Relaxed structures: I4/mmm In(101) on P63/mmc Ho(0001)

9 cells of In(101) on 7 of Ho(0001), with [1-1-1] along [5-4-10]; the film is strained by −4.1% and −4.7% in the plane and +6.8% along its normal. The learned potential PET-MAD placed the film on the substrate, for up to three pairs of terminations. DFT then relaxed up to 6 Å on each side of the interface, with the rest of the substrate held and the rest of the film rigid, and the same atoms of each slab alone.

The interface (Ho35In45), relaxed in r2SCAN+rVV10:
80
Lattice="-1.7974 9.3393 0 -7.1894 -6.2262 0 0 0 38.4" pbc="T T F"
Ho -7.189 -2.088 6.538
Ho -3.594 -2.088 6.538
Ho -5.392 1.025 6.538
Ho -1.797 1.025 6.538
Ho -7.189 4.138 6.538
Ho -3.594 4.138 6.538
Ho -1.797 7.251 6.538
Ho -7.189 -4.154 9.295
Ho -5.391 -1.041 9.295
Ho -1.797 -1.041 9.295
Ho -7.189 2.073 9.295
Ho -3.594 2.073 9.295
Ho -5.391 5.186 9.295
Ho -1.797 5.186 9.295
Ho -7.189 -2.075 12.168
Ho -3.595 -2.075 12.168
Ho -5.392 1.038 12.168
Ho -1.797 1.038 12.168
Ho -7.189 4.151 12.168
Ho -3.595 4.151 12.168
Ho -1.797 7.264 12.168
Ho -5.424 -1.014 14.911
Ho -3.631 2.024 14.899
Ho -1.769 5.227 14.904
Ho -5.466 5.251 14.897
Ho -7.249 -4.155 14.99
Ho -1.777 -1.038 14.978
Ho -7.218 2.143 14.999
Ho -3.627 4.144 17.406
Ho -7.161 -2.198 17.685
Ho -3.552 -1.963 17.676
Ho -5.56 1.034 17.701
Ho -1.961 1.124 17.919
Ho -7.042 4.241 17.928
Ho -1.843 7.091 17.913
In -4.68 2.842 20.103
In -1.973 3.901 20.094
In -4.256 5.697 20.06
In -5.173 -2.733 20.325
In -7.081 -0.412 20.336
In -4.117 0.051 20.363
In -7.506 2.361 20.439
In -7.336 -4.532 20.459
In -1.464 -0.974 20.456
In -4.109 2.406 23.097
In -1.709 4.575 23.064
In -4.729 5.497 23.061
In -5.918 -2.782 23.23
In -3.468 -0.699 23.192
In -6.476 0.342 23.189
In -7.106 3.459 23.221
In -2.336 7.595 23.212
In -1.177 1.495 23.257
In -5.836 -2.609 26.238
In -3.44 -0.533 26.238
In -6.435 0.504 26.238
In -1.043 1.542 26.238
In -4.039 2.58 26.238
In -7.034 3.618 26.238
In -1.642 4.655 26.238
In -4.638 5.693 26.238
In -2.241 7.768 26.238
In -7.045 -6.06 29.077
In -4.649 -3.984 29.077
In -7.645 -2.947 29.077
In -2.253 -1.909 29.077
In -5.248 -0.871 29.077
In -8.244 0.166 29.077
In -2.852 1.204 29.077
In -5.847 2.242 29.077
In -3.451 4.317 29.077
In -6.451 -4.317 31.909
In -4.054 -2.242 31.909
In -7.05 -1.204 31.909
In -1.658 -0.166 31.909
In -4.654 0.872 31.909
In -7.649 1.909 31.909
In -2.257 2.947 31.909
In -5.253 3.985 31.909
In -2.856 6.06 31.909

The strained slab of I4/mmm In(101) alone (In45), relaxed in r2SCAN+rVV10:
45
Lattice="-1.7974 9.3393 0 -7.1894 -6.2262 0 0 0 25.6" pbc="T T F"
In -6.645 -4.498 7.068
In -4.248 -2.422 7.068
In -7.244 -1.384 7.068
In -1.852 -0.347 7.068
In -4.847 0.691 7.068
In -7.843 1.729 7.068
In -2.451 2.766 7.068
In -5.446 3.804 7.068
In -3.05 5.879 7.068
In -6.035 -2.71 9.941
In -3.639 -0.635 9.941
In -6.634 0.403 9.941
In -1.242 1.44 9.941
In -4.238 2.478 9.941
In -7.233 3.516 9.941
In -1.841 4.554 9.941
In -4.837 5.591 9.941
In -2.44 7.667 9.941
In -4.841 -4.054 12.8
In -2.445 -1.978 12.8
In -5.441 -0.941 12.8
In -0.049 0.097 12.8
In -3.044 1.135 12.8
In -6.04 2.172 12.8
In -0.648 3.21 12.8
In -3.643 4.248 12.8
In -1.247 6.323 12.8
In -6.65 -4.392 15.639
In -4.253 -2.316 15.639
In -7.249 -1.279 15.639
In -1.857 -0.241 15.639
In -4.853 0.797 15.639
In -7.848 1.834 15.639
In -2.456 2.872 15.639
In -5.452 3.91 15.639
In -3.055 5.985 15.639
In -6.055 -2.649 18.471
In -3.659 -0.574 18.471
In -6.654 0.464 18.471
In -1.262 1.502 18.471
In -4.258 2.539 18.471
In -7.254 3.577 18.471
In -1.861 4.615 18.471
In -4.857 5.652 18.471
In -2.461 7.728 18.471
